Relaxed structures from a DFT study of a free-standing (001) film of 6 cation layers cut from θ (C2/m) Al2O3; indexed on a 11.8 × 2.9 × 5.6 Å cell, 2×1 cell, with 1 × (3 O replaced by 2 N) on each face per 34 Å² cell

They can include metastable forms, forms that only their symmetry keeps from distorting, and reference structures, such as a clean host or a free molecule. Many lattices were held, and may come from another functional. Learned potentials proposed many of the starting structures, and made any amorphous part.

A film (24 Al, 4 N and 30 O atoms), relaxed in r2SCAN+rVV10:
58
Lattice="5.8074 0 0 1.4518 5.8857 0 0 0 29.7" pbc="T T F"
O 1.705 2.764 7.019
O 1.61 5.829 7.636
Al 1.53 1.127 7.692
O 4.335 5.766 7.711
Al 4.454 0.355 8.424
Al 1.566 3.913 8.363
Al 4.314 4.045 8.626
O 4.465 2.098 8.919
O 1.43 1.941 9.289
N 5.888 4.424 9.4
N 2.88 4.121 9.662
Al 5.831 2.272 10.411
Al 2.839 2.365 10.458
O 2.96 0.493 10.729
O 5.757 0.475 10.751
Al 2.904 5.444 10.939
Al 5.812 5.345 11.042
O 4.381 2.688 11.5
O 1.399 2.72 11.601
O 5.8 5.007 12.747
O 2.9 5.067 12.684
Al 4.354 2.274 13.223
Al 1.437 2.255 13.279
O 2.905 1.325 13.504
O 5.789 1.317 13.537
Al 1.452 5.367 13.845
Al 4.342 5.367 13.842
O 1.45 3.543 14.517
O 4.344 3.548 14.483
O 2.893 5.539 15.184
O 5.807 5.534 15.216
Al 2.891 3.715 15.856
Al 5.809 3.716 15.857
O 2.908 1.879 16.163
O 5.793 1.872 16.196
Al 1.453 0.941 16.421
Al 4.343 0.922 16.476
O 1.444 4.014 17.016
O 4.351 4.074 16.953
O 1.492 0.476 18.098
O 4.318 0.507 18.199
Al 4.341 3.735 18.658
Al 1.441 3.636 18.76
O 2.943 2.719 18.949
O 5.741 2.702 18.971
Al 5.86 0.829 19.241
Al 2.868 0.922 19.288
N 1.465 4.959 20.037
N 4.264 4.656 20.299
O 1.462 1.253 20.411
O 4.235 1.097 20.78
Al 5.838 5.035 21.073
Al 4.246 2.839 21.276
Al 2.778 5.168 21.335
Al 1.363 2.067 22.008
O 5.817 3.314 21.988
O 2.734 3.251 22.063
O 1.187 0.43 22.681
